Relaxed structures: Cmcm Hf3AlN(010) on Cmcm YSi(111)

2 cells of Hf3AlN(010) on 2 of YSi(111), with [100] along [11-2]; the film is strained by +4.4% and +3.1% in the plane and −2.3% along its normal. The learned potential PET-MAD placed the film on the substrate, for up to three pairs of terminations. DFT then relaxed up to 6 Å on each side of the interface, with the rest of the substrate held and the rest of the film rigid, and the same atoms of each slab alone.

The interface (12 Al, 36 Hf, 12 N, 20 Si and 20 Y atoms), relaxed in r2SCAN+rVV10:
100
Lattice="-4.071 5.5152 0 -7.2901 -5.5152 0 0 0 43.2" pbc="T T F"
Si -8.289 -3.34 6.998
Si -6.679 2.175 6.998
Y -6.846 -0.719 7.234
Y -1.165 -0.719 7.234
Y -5.474 -4.028 7.806
Y -3.864 1.487 7.806
Si -9.64 -1.49 7.868
Si -3.96 -1.49 7.868
Si -8.23 -0.582 9.762
Si -2.549 -0.582 9.762
Y -8.368 -3.53 9.939
Y -6.759 1.985 9.939
Y -5.441 -1.397 10.528
Y -3.831 4.118 10.528
Si -9.676 1.178 10.708
Si -3.996 1.178 10.708
Si -8.208 2.051 12.495
Si -2.527 2.051 12.495
Y -8.383 -0.89 12.673
Y -2.702 -0.89 12.673
Y -7.05 -4.272 13.277
Y -5.44 1.243 13.277
Si -5.615 -1.698 13.455
Si -4.005 3.817 13.455
Si -4.139 -0.789 15.248
Si -9.845 -0.801 15.268
Y -8.371 1.79 15.411
Y -2.703 1.765 15.449
Y -7.059 -1.605 15.975
Y -5.433 3.908 16.06
Si -7.222 -4.567 16.215
Si -5.609 0.975 16.194
Si -5.707 -3.62 17.981
Si -4.153 1.826 18.042
Y -4.357 -1.05 18.172
Y -9.936 -1.054 18.305
Y -7.074 1.209 18.698
Si -7.168 -1.89 18.782
Y -1.33 1.064 18.838
Si -5.414 3.676 18.979
Hf -5.799 -3.489 20.826
Hf -4.693 1.609 20.89
Hf -7.878 -0.795 21.049
Hf -2.844 -1.283 21.074
Hf -3.75 4.589 21.765
Hf -1.69 1.743 21.975
N -7.069 -2.395 22.328
N -9.204 0.421 22.312
N -5.534 3.108 22.341
N -3.534 0.353 22.352
Hf -7.344 1.719 22.837
Hf -5.33 -0.964 22.884
Hf -6.392 -3.97 23.741
Hf -8.463 -1.215 23.791
Hf -2.152 -0.787 23.803
Hf -4.226 1.992 23.769
Al -4.285 -2.384 25.126
Al -6.335 0.391 25.138
Al -1.666 1.758 25.105
Al -3.701 4.519 25.11
Hf -6.849 -2.147 26.449
Hf -8.884 0.61 26.449
Hf -3.77 0.156 26.451
Hf -5.805 2.914 26.451
Hf -0.648 0.385 27.399
Hf -2.684 3.142 27.399
N -6.115 -3.75 27.874
N -8.15 -0.992 27.874
N -2.466 -0.995 27.873
N -4.502 1.762 27.873
Hf -4.293 -2.374 28.345
Hf -6.328 0.383 28.345
Hf -7.418 -2.595 29.294
Hf -9.453 0.163 29.294
Hf -3.2 0.61 29.297
Hf -5.235 3.368 29.297
Al -5.307 -0.995 30.65
Al -0.645 0.387 30.631
Al -7.343 1.762 30.65
Al -2.681 3.145 30.631
Hf -5.842 -3.544 31.979
Hf -2.74 -1.204 31.981
Hf -7.878 -0.786 31.979
Hf -4.776 1.554 31.981
Hf -1.664 1.763 32.926
Hf -3.7 4.521 32.926
N -7.143 -2.387 33.434
N -9.178 0.37 33.434
N -3.477 0.396 33.433
N -5.512 3.154 33.433
Hf -5.312 -0.996 33.809
Hf -7.348 1.761 33.809
Hf -6.42 -3.994 34.84
Hf -8.456 -1.236 34.84
Hf -2.167 -0.755 34.84
Hf -4.203 2.002 34.84
Al -4.296 -2.369 36.046
Al -6.331 0.389 36.046
Al -1.666 1.761 36.197
Al -3.701 4.519 36.197

The strained slab of Cmcm Hf3AlN(010) alone (12 Al, 36 Hf and 12 N atoms), relaxed in r2SCAN+rVV10:
60
Lattice="-4.071 5.5152 0 -7.2901 -5.5152 0 0 0 28.8" pbc="T T F"
Hf -5.658 -3.446 6.862
Hf -2.879 -1.329 6.862
Hf -7.694 -0.689 6.863
Hf -4.913 1.429 6.863
Hf -1.643 1.749 7.7
Hf -3.677 4.505 7.7
N -7.086 -2.378 8.067
N -9.122 0.38 8.067
N -3.487 0.359 8.068
N -5.523 3.117 8.068
Hf -5.286 -1.009 8.713
Hf -7.322 1.749 8.713
Hf -6.387 -3.997 9.568
Hf -8.422 -1.239 9.568
Hf -2.151 -0.779 9.568
Hf -4.186 1.978 9.568
Al -1.642 1.749 10.88
Al -3.677 4.506 10.88
Al -4.268 -2.388 10.951
Al -6.304 0.37 10.951
Hf -6.825 -2.162 12.236
Hf -3.746 0.142 12.238
Hf -8.861 0.596 12.236
Hf -5.782 2.9 12.238
Hf -0.625 0.371 13.186
Hf -2.661 3.128 13.186
N -6.091 -3.764 13.661
N -8.127 -1.006 13.661
N -2.443 -1.009 13.66
N -4.478 1.748 13.66
Hf -4.269 -2.388 14.132
Hf -6.305 0.369 14.132
Hf -7.395 -2.609 15.081
Hf -9.43 0.149 15.081
Hf -3.176 0.596 15.084
Hf -5.212 3.354 15.084
Al -5.284 -1.009 16.437
Al -0.622 0.373 16.418
Al -7.319 1.748 16.437
Al -2.658 3.131 16.418
Hf -5.819 -3.558 17.767
Hf -2.717 -1.218 17.768
Hf -7.854 -0.8 17.767
Hf -4.753 1.54 17.768
Hf -1.641 1.749 18.713
Hf -3.676 4.507 18.713
N -7.119 -2.401 19.221
N -9.155 0.356 19.221
N -3.454 0.382 19.22
N -5.489 3.14 19.22
Hf -5.289 -1.01 19.596
Hf -7.325 1.747 19.596
Hf -6.397 -4.008 20.627
Hf -8.432 -1.25 20.627
Hf -2.144 -0.769 20.627
Hf -4.179 1.988 20.627
Al -4.273 -2.383 21.833
Al -6.308 0.375 21.833
Al -1.642 1.747 21.984
Al -3.678 4.505 21.984

The interface (12 Al, 36 Hf, 12 N, 20 Si and 20 Y atoms), relaxed in r2SCAN+rVV10:
100
Lattice="-4.071 5.5152 0 -7.2901 -5.5152 0 0 0 43.2" pbc="T T F"
Si -8.289 -3.34 6.662
Si -6.679 2.175 6.662
Y -6.846 -0.719 6.898
Y -1.165 -0.719 6.898
Y -5.474 -4.028 7.47
Si -9.64 -1.49 7.533
Si -3.96 -1.49 7.533
Y -3.864 1.487 7.47
Si -8.23 -0.582 9.426
Si -2.549 -0.582 9.426
Y -8.368 -3.53 9.603
Y -6.759 1.985 9.603
Y -5.441 -1.397 10.193
Y -3.831 4.118 10.193
Si -9.676 1.178 10.373
Si -3.996 1.178 10.373
Si -8.208 2.051 12.16
Si -2.527 2.051 12.16
Y -8.383 -0.89 12.338
Y -2.702 -0.89 12.338
Y -7.05 -4.272 12.942
Y -5.44 1.243 12.942
Si -5.615 -1.698 13.12
Si -4.005 3.817 13.12
Si -9.838 -0.795 14.93
Si -4.143 -0.813 14.916
Y -8.337 1.8 15.075
Y -2.655 1.769 15.053
Y -5.45 3.874 15.687
Y -7.067 -1.573 15.751
Si -5.544 0.944 15.832
Si -7.219 -4.556 15.891
Si -5.676 -3.642 17.52
Si -4.088 1.859 17.524
Y -10.236 -1.028 17.999
Y -4.386 -1.002 18.062
Y -6.79 1.525 18.363
Y -1.38 1.281 18.463
Si -7.439 -1.376 18.732
Si -5.836 4.142 19.933
Al -6.148 -3.119 19.956
Al -8.636 0.214 20.213
Hf -8.741 -2.458 21.23
Hf -6.044 -0.37 21.203
Hf -11.159 0.065 21.238
Hf -7.766 2.625 21.27
Hf -2.776 0.011 22.115
Hf -4.762 2.691 22.068
N -8.232 -4.16 22.641
N -10.282 -1.459 22.617
N -4.558 -1.361 22.618
N -6.571 1.346 22.633
Hf -6.367 -2.806 23.118
Hf -8.439 -0.03 23.141
Hf -5.281 0.216 24.034
Hf -2.258 2.489 24.038
Hf -7.318 2.952 24.076
Hf -4.278 5.246 24.07
Al -7.401 -1.425 25.395
Al -2.748 -0.031 25.406
Al -9.451 1.353 25.4
Al -4.786 2.727 25.412
Hf -7.93 -3.944 26.735
Hf -4.851 -1.641 26.737
Hf -9.966 -1.187 26.735
Hf -6.887 1.117 26.737
Hf -3.765 1.345 27.686
Hf -5.801 4.103 27.686
N -9.232 -2.789 28.16
N -11.267 -0.031 28.16
N -5.583 -0.034 28.16
N -7.619 2.723 28.16
Hf -7.41 -1.413 28.631
Hf -9.445 1.344 28.631
Hf -4.282 -1.186 29.583
Hf -1.21 1.124 29.58
Hf -6.317 1.571 29.583
Hf -3.245 3.881 29.58
Al -6.389 -2.792 30.936
Al -8.424 -0.034 30.936
Al -3.763 1.348 30.917
Al -5.798 4.105 30.917
Hf -8.945 -2.57 32.28
Hf -5.876 -0.256 32.282
Hf -10.98 0.187 32.28
Hf -7.912 2.502 32.282
Hf -2.749 -0.037 33.18
Hf -4.785 2.721 33.18
N -8.241 -4.195 33.717
N -10.277 -1.438 33.717
N -4.542 -1.391 33.721
N -6.577 1.366 33.721
Hf -6.39 -2.79 34.119
Hf -8.426 -0.033 34.119
Hf -5.232 0.24 35.108
Hf -2.303 2.443 35.105
Hf -7.267 2.998 35.108
Hf -4.338 5.2 35.105
Al -2.745 -0.035 36.555
Al -4.781 2.723 36.555

The strained slab of Cmcm Hf3AlN(010) alone (12 Al, 36 Hf and 12 N atoms), relaxed in r2SCAN+rVV10:
60
Lattice="-4.071 5.5152 0 -7.2901 -5.5152 0 0 0 30.24" pbc="T T F"
Al -6.405 -2.811 6.839
Al -8.443 -0.05 6.839
Hf -8.921 -2.555 8.205
Hf -5.926 -0.307 8.205
Hf -10.959 0.201 8.206
Hf -7.96 2.452 8.206
Hf -2.76 -0.053 9.266
Hf -4.797 2.707 9.266
N -8.241 -4.193 9.556
N -10.276 -1.436 9.556
N -4.572 -1.426 9.556
N -6.606 1.331 9.556
Hf -6.406 -2.81 10.078
Hf -8.441 -0.052 10.078
Hf -5.308 0.175 11.048
Hf -2.249 2.479 11.048
Hf -7.343 2.933 11.048
Hf -4.285 5.236 11.048
Al -2.761 -0.051 12.347
Al -4.796 2.706 12.347
Al -7.423 -1.431 12.362
Al -9.459 1.327 12.362
Hf -7.945 -3.962 13.693
Hf -4.866 -1.658 13.695
Hf -9.98 -1.204 13.693
Hf -6.901 1.099 13.695
Hf -3.78 1.328 14.643
Hf -5.815 4.085 14.643
N -9.246 -2.806 15.118
N -5.598 -0.052 15.118
N -11.282 -0.049 15.118
N -7.633 2.705 15.118
Hf -7.424 -1.431 15.589
Hf -9.46 1.326 15.589
Hf -4.296 -1.204 16.541
Hf -1.224 1.106 16.538
Hf -6.331 1.554 16.541
Hf -3.259 3.864 16.538
Al -6.403 -2.809 17.894
Al -8.439 -0.052 17.894
Al -3.777 1.33 17.875
Al -5.812 4.088 17.875
Hf -8.959 -2.588 19.238
Hf -5.89 -0.273 19.24
Hf -10.994 0.17 19.238
Hf -7.926 2.484 19.24
Hf -2.763 -0.054 20.138
Hf -4.799 2.703 20.138
N -4.556 -1.409 20.679
N -6.591 1.348 20.679
N -0.965 1.302 20.675
N -3.001 4.06 20.675
Hf -6.405 -2.808 21.077
Hf -8.44 -0.05 21.077
Hf -5.246 0.222 22.066
Hf -2.317 2.425 22.063
Hf -7.282 2.98 22.066
Hf -4.353 5.183 22.063
Al -2.76 -0.053 23.513
Al -4.795 2.705 23.513

The interface (12 Al, 36 Hf, 12 N, 20 Si and 20 Y atoms), relaxed in r2SCAN+rVV10:
100
Lattice="-4.071 5.5152 0 -7.2901 -5.5152 0 0 0 43.2" pbc="T T F"
Si -8.289 -3.34 7.247
Si -6.679 2.175 7.247
Y -6.846 -0.719 7.483
Y -1.165 -0.719 7.483
Y -5.474 -4.028 8.055
Si -9.64 -1.49 8.117
Si -3.96 -1.49 8.117
Y -3.864 1.487 8.055
Si -8.23 -0.582 10.011
Si -2.549 -0.582 10.011
Y -8.368 -3.53 10.187
Y -6.759 1.985 10.187
Y -5.441 -1.397 10.777
Y -3.831 4.118 10.777
Si -9.676 1.178 10.957
Si -3.996 1.178 10.957
Si -8.208 2.051 12.744
Si -2.527 2.051 12.744
Y -8.383 -0.89 12.922
Y -2.702 -0.89 12.922
Y -7.05 -4.272 13.526
Y -5.44 1.243 13.526
Si -5.615 -1.698 13.704
Si -4.005 3.817 13.704
Si -9.859 -0.802 15.522
Si -4.154 -0.807 15.513
Y -8.367 1.779 15.67
Y -2.687 1.776 15.667
Y -7.087 -1.589 16.119
Si -5.622 0.976 16.442
Y -5.47 3.913 16.365
Si -7.212 -4.58 16.477
Si -4.129 1.841 18.14
Si -5.726 -3.656 18.232
Y -4.398 -1.034 18.566
Si -7.237 -1.759 18.746
Y -10.072 -1.098 18.699
Y -7.014 1.112 19.052
Y -1.299 1.255 19.091
Si -5.783 3.901 19.441
Al -4.547 2.078 20.652
Al -5.628 -4.176 20.802
Al -7.529 -1.706 21.046
Al -2.96 -0.14 21.069
Hf -7.322 2.729 22.09
Hf -4.403 4.938 22.076
Hf -5.449 -0.119 22.23
Hf -2.275 2.254 22.29
Hf -8.562 -0.219 23.146
Hf -6.469 -3.069 23.254
N -6.689 1.125 23.548
N -4.654 -1.693 23.573
N -1.001 1.049 23.589
N -3.077 3.874 23.563
Hf -2.846 -0.302 24.065
Hf -4.858 2.454 24.065
Hf -5.965 -0.493 25.037
Hf -11.094 -0.085 24.995
Hf -7.974 2.266 24.985
Hf -9.045 -2.813 25.052
Al -6.481 -3.041 26.334
Al -8.517 -0.283 26.334
Al -3.853 1.092 26.354
Al -5.888 3.85 26.354
Hf -4.376 -1.439 27.686
Hf -1.297 0.865 27.688
Hf -6.412 1.319 27.686
Hf -3.333 3.622 27.688
Hf -7.502 -1.664 28.636
Hf -9.537 1.093 28.636
N -5.678 -0.283 29.111
N -7.713 2.474 29.111
N -2.029 2.471 29.111
N -4.065 5.229 29.111
Hf -3.856 1.092 29.582
Hf -5.891 3.849 29.582
Hf -8.018 -4.196 30.534
Hf -4.946 -1.886 30.531
Hf -10.053 -1.439 30.534
Hf -6.981 0.871 30.531
Al -7.495 -1.664 31.785
Al -9.531 1.093 31.785
Al -2.834 -0.286 31.886
Al -4.87 2.471 31.886
Hf -5.372 -0.052 33.223
Hf -2.334 2.236 33.222
Hf -7.408 2.706 33.223
Hf -4.37 4.994 33.222
Hf -6.481 -3.046 34.031
Hf -8.517 -0.288 34.031
N -4.728 -1.714 34.677
N -6.763 1.044 34.677
N -0.945 1.139 34.673
N -2.98 3.896 34.673
Hf -2.834 -0.285 35.09
Hf -4.87 2.473 35.09
Hf -8.85 -2.693 35.953
Hf -6.156 -0.648 35.953
Hf -10.886 0.064 35.953
Hf -8.191 2.109 35.953

The strained slab of Cmcm Hf3AlN(010) alone (12 Al, 36 Hf and 12 N atoms), relaxed in r2SCAN+rVV10:
60
Lattice="-4.071 5.5152 0 -7.2901 -5.5152 0 0 0 28.8" pbc="T T F"
Al -2.837 -0.297 6.853
Al -4.875 2.465 6.862
Al -7.454 -1.736 7.077
Al -9.586 1.147 7.077
Hf -5.379 -0.064 8.2
Hf -2.329 2.228 8.2
Hf -7.42 2.696 8.2
Hf -4.368 4.989 8.202
Hf -8.52 -0.295 9.221
Hf -6.484 -3.052 9.296
N -4.65 -1.662 9.602
N -6.692 1.09 9.586
N -1.027 1.073 9.603
N -3.056 3.835 9.587
Hf -2.838 -0.296 10.096
Hf -4.874 2.462 10.095
Hf -9.054 -2.837 11.055
Hf -5.956 -0.5 11.055
Hf -11.082 -0.089 11.056
Hf -7.985 2.247 11.054
Al -6.484 -3.051 12.367
Al -8.519 -0.293 12.367
Al -3.855 1.082 12.386
Al -5.891 3.84 12.386
Hf -4.379 -1.449 13.718
Hf -1.3 0.855 13.72
Hf -6.415 1.309 13.718
Hf -3.335 3.612 13.72
Hf -7.504 -1.674 14.669
Hf -9.54 1.083 14.669
N -5.681 -0.293 15.143
N -7.716 2.464 15.143
N -2.032 2.461 15.143
N -4.068 5.219 15.143
Hf -3.859 1.082 15.615
Hf -5.894 3.839 15.615
Hf -8.02 -4.206 16.566
Hf -4.948 -1.896 16.563
Hf -10.056 -1.449 16.566
Hf -6.984 0.862 16.563
Al -7.498 -1.674 17.818
Al -9.534 1.083 17.818
Al -2.837 -0.296 17.918
Al -4.872 2.461 17.918
Hf -5.375 -0.062 19.256
Hf -2.337 2.226 19.254
Hf -7.41 2.696 19.256
Hf -4.373 4.984 19.254
Hf -6.484 -3.056 20.064
Hf -8.52 -0.298 20.064
N -4.73 -1.724 20.709
N -6.766 1.034 20.709
N -0.947 1.129 20.705
N -2.983 3.886 20.705
Hf -2.837 -0.295 21.122
Hf -4.872 2.463 21.122
Hf -8.853 -2.703 21.985
Hf -6.158 -0.658 21.985
Hf -10.888 0.054 21.985
Hf -8.194 2.099 21.985
